Relaxed surfaces of Gd3RuO7 (Cmcm)

Miller indices refer to the conventional cell with roughly a = 10.6 Å, b = 7.3 Å, c = 7.4 Å. A slab's termination, or an adsorbate's site, needn't be the most stable one. Unless it was free, the lattice is the bulk crystal's, which may come from another functional.

A (101) slab with C added as an adsorbate (CGd18O42Ru6, net moment 44 μB), relaxed in RPBE with the first 43 atoms held:
67
Lattice="7.6316 0 0 0.0009 13.1002 0 0 0 24.5868" pbc="T T F"
O 3.368 9.945 6.644
O 6.424 0.882 6.951
O 5.028 7.532 6.975
O 1.58 0.824 7.336
O 3.676 4.182 7.421
O 2.245 7.374 7.416
O 0.156 10.695 7.423
Ru 3.801 8.619 7.807
Ru 0.028 1.848 7.94
Gd 2.137 11.597 7.897
Gd 1.76 5.203 7.976
Gd 3.484 1.999 8.116
Gd 0.352 8.56 8.134
Gd 5.363 5.47 8.201
Gd 6.047 11.905 8.172
O 6.424 3.327 8.369
O 5.191 9.823 8.625
O 7.453 6.267 8.673
O 3.988 12.823 8.663
O 1.51 2.996 8.853
O 2.317 9.521 9.026
O 7.053 0.932 9.511
O 4.386 7.475 9.505
O 2.519 5.404 10.015
O 1.285 11.956 10.01
O 3.97 2.104 10.338
O 7.471 8.652 10.342
O 5.31 5.154 10.489
O 6.129 11.706 10.488
Gd 6.028 2.93 10.913
Gd 5.413 9.482 10.913
Ru 3.806 6.415 11.037
Ru 0.005 12.964 11.037
Gd 7.296 6.362 11.112
Gd 4.145 12.914 11.113
Gd 2.212 3.331 11.187
Gd 1.598 9.876 11.191
O 1.296 1.171 11.631
O 2.521 7.727 11.626
O 0.154 4.153 11.766
O 3.655 10.705 11.767
O 6.132 0.817 12.028
O 5.308 7.366 12.027
O 0.657 11.931 12.639
O 3.251 5.423 12.663
O 5.035 3.213 13.016
O 2.223 3.012 13.462
O 0.075 6.583 13.471
O 5.919 9.798 13.499
O 3.666 12.944 13.614
O 1.477 9.624 13.664
Gd 1.58 0.898 13.852
Gd 2.216 7.167 13.869
Ru 7.488 10.674 13.904
Gd 3.643 10.615 13.991
Gd 0.308 4.195 14.088
Ru 3.765 4.165 14.241
Gd 5.71 7.378 14.215
Gd 5.407 1.373 14.274
O 7.465 2.099 14.621
O 3.836 8.492 14.715
O 5.193 5.341 14.796
O 2.207 5.16 15.044
C 7.45 11.976 15.357
O 4.065 2.785 15.455
O 6.246 12.343 15.573
O 0.927 12.426 15.774

A (101) slab with N added as an adsorbate (Gd18NO42Ru6, net moment 43.1 μB), relaxed in RPBE with the first 43 atoms held:
67
Lattice="7.6316 0 0 0.0009 13.1002 0 0 0 24.5868" pbc="T T F"
O 3.368 9.945 6.644
O 6.424 0.882 6.951
O 5.028 7.532 6.975
O 1.58 0.824 7.336
O 3.676 4.182 7.421
O 2.245 7.374 7.416
O 0.156 10.695 7.423
Ru 3.801 8.619 7.807
Ru 0.028 1.848 7.94
Gd 2.137 11.597 7.897
Gd 1.76 5.203 7.976
Gd 3.484 1.999 8.116
Gd 0.352 8.56 8.134
Gd 5.363 5.47 8.201
Gd 6.047 11.905 8.172
O 6.424 3.327 8.369
O 5.191 9.823 8.625
O 7.453 6.267 8.673
O 3.988 12.823 8.663
O 1.51 2.996 8.853
O 2.317 9.521 9.026
O 7.053 0.932 9.511
O 4.386 7.475 9.505
O 2.519 5.404 10.015
O 1.285 11.956 10.01
O 3.97 2.104 10.338
O 7.471 8.652 10.342
O 5.31 5.154 10.489
O 6.129 11.706 10.488
Gd 6.028 2.93 10.913
Gd 5.413 9.482 10.913
Ru 3.806 6.415 11.037
Ru 0.005 12.964 11.037
Gd 7.296 6.362 11.112
Gd 4.145 12.914 11.113
Gd 2.212 3.331 11.187
Gd 1.598 9.876 11.191
O 1.296 1.171 11.631
O 2.521 7.727 11.626
O 0.154 4.153 11.766
O 3.655 10.705 11.767
O 6.132 0.817 12.028
O 5.308 7.366 12.027
O 0.496 11.945 12.522
O 3.214 5.345 12.561
O 5.131 3.221 13.05
O 6.103 9.774 13.233
O 2.277 2.974 13.462
O 0.1 6.498 13.461
O 1.2 9.476 13.525
O 3.661 13.064 13.464
Gd 1.495 0.642 13.845
Gd 2.225 7.283 13.873
Gd 4.118 10.776 14.019
Gd 0.405 4.133 14.07
Gd 5.473 1.276 14.24
Ru 3.8 4.174 14.248
Gd 5.847 7.611 14.213
Ru 7.49 10.545 14.54
O 3.894 8.606 14.643
O 7.517 2.006 14.661
O 5.013 5.508 14.704
O 6.07 11.898 14.742
O 2.253 5.166 15.013
O 1.188 11.725 15.082
O 4.139 2.859 15.455
N 7.211 9.471 15.771

A (101) slab with N added as an adsorbate (Gd18NO42Ru6, net moment 43 μB), relaxed in RPBE with the first 43 atoms held:
67
Lattice="7.6316 0 0 0.0009 13.1002 0 0 0 24.5868" pbc="T T F"
O 4.138 2.836 6.639
O 1.552 11.797 7.04
O 2.26 5.172 7.064
O 6.358 12.118 7.259
O 7.523 2.086 7.408
O 5.077 5.488 7.359
O 3.888 8.575 7.383
Ru 3.822 4.18 7.838
Gd 5.49 1.286 7.852
Gd 5.82 7.614 7.912
Ru 0.004 10.975 7.943
Gd 0.384 4.178 8.009
Gd 3.423 10.711 8.004
Gd 1.586 0.808 8.192
Gd 2.258 7.239 8.222
O 1.469 9.548 8.504
O 2.275 2.997 8.621
O 0.113 6.551 8.625
O 3.682 13.076 8.639
O 6.282 9.764 8.667
O 5.128 3.234 9.045
O 3.239 5.347 9.505
O 0.571 11.89 9.511
O 6.132 0.817 10.059
O 5.308 7.366 10.06
O 0.154 4.153 10.321
O 3.655 10.705 10.32
O 1.296 1.171 10.456
O 2.521 7.727 10.461
Gd 2.212 3.331 10.899
Gd 1.598 9.876 10.896
Ru 3.806 6.415 11.05
Gd 7.296 6.362 10.975
Gd 4.145 12.914 10.974
Ru 0.005 12.964 11.05
Gd 6.028 2.93 11.174
Gd 5.413 9.482 11.174
O 5.31 5.154 11.598
O 6.129 11.706 11.599
O 3.97 2.104 11.749
O 7.471 8.652 11.745
O 2.519 5.404 12.072
O 1.285 11.956 12.077
O 7.016 0.867 12.504
O 4.382 7.476 12.576
O 1.198 3.058 13.132
O 2.319 9.537 13.054
O 7.429 6.249 13.432
O 3.999 12.831 13.445
O 6.11 3.251 13.539
O 5.147 9.866 13.457
Gd 5.306 5.548 13.861
Gd 6.126 12.01 13.887
Gd 4.206 2.044 14.031
Gd 0.375 8.552 13.961
Gd 1.716 5.123 14.173
Gd 2.128 11.656 14.176
Ru 3.788 8.665 14.28
Ru 0.027 2.19 14.459
O 3.673 4.179 14.646
O 0.161 10.699 14.647
O 1.242 0.784 14.703
O 2.25 7.366 14.651
O 6.151 1.063 14.996
O 5.01 7.587 15.105
O 3.325 9.958 15.449
N 0.289 3.263 15.696

A (101) slab with N added as an adsorbate (Gd18NO42Ru6, net moment 39.3 μB), relaxed in RPBE with the first 43 atoms held:
67
Lattice="7.6316 0 0 0.0009 13.1002 0 0 0 24.5868" pbc="T T F"
O 3.368 9.945 6.644
O 6.424 0.882 6.951
O 5.028 7.532 6.975
O 1.58 0.824 7.336
O 3.676 4.182 7.421
O 2.245 7.374 7.416
O 0.156 10.695 7.423
Ru 3.801 8.619 7.807
Ru 0.028 1.848 7.94
Gd 2.137 11.597 7.897
Gd 1.76 5.203 7.976
Gd 3.484 1.999 8.116
Gd 0.352 8.56 8.134
Gd 5.363 5.47 8.201
Gd 6.047 11.905 8.172
O 6.424 3.327 8.369
O 5.191 9.823 8.625
O 7.453 6.267 8.673
O 3.988 12.823 8.663
O 1.51 2.996 8.853
O 2.317 9.521 9.026
O 7.053 0.932 9.511
O 4.386 7.475 9.505
O 2.519 5.404 10.015
O 1.285 11.956 10.01
O 3.97 2.104 10.338
O 7.471 8.652 10.342
O 5.31 5.154 10.489
O 6.129 11.706 10.488
Gd 6.028 2.93 10.913
Gd 5.413 9.482 10.913
Ru 3.806 6.415 11.037
Ru 0.005 12.964 11.037
Gd 7.296 6.362 11.112
Gd 4.145 12.914 11.113
Gd 2.212 3.331 11.187
Gd 1.598 9.876 11.191
O 1.296 1.171 11.631
O 2.521 7.727 11.626
O 0.154 4.153 11.766
O 3.655 10.705 11.767
O 6.132 0.817 12.028
O 5.308 7.366 12.027
O 0.354 11.597 12.475
O 3.484 5.634 12.915
O 5.269 3.283 13.118
O 2.257 3.274 13.444
O 3.661 13.005 13.418
O 0.156 6.481 13.47
O 1.644 9.613 13.528
Gd 2.203 7.433 13.787
Gd 7.362 4.115 13.991
Gd 3.481 10.768 14.083
Ru 0.077 10.927 14.223
Gd 5.613 1.063 14.251
Gd 2.011 1.24 14.271
Ru 3.891 4.119 14.326
Gd 5.761 7.312 14.28
O 3.956 8.572 14.633
O 6.885 9.369 14.634
O 6.183 11.956 14.665
O 7.582 2.038 14.766
O 5.635 5.197 14.969
O 1.468 11.769 15.105
O 3.907 2.228 15.219
N 3.077 4.85 15.698
O 2.829 5.329 16.757
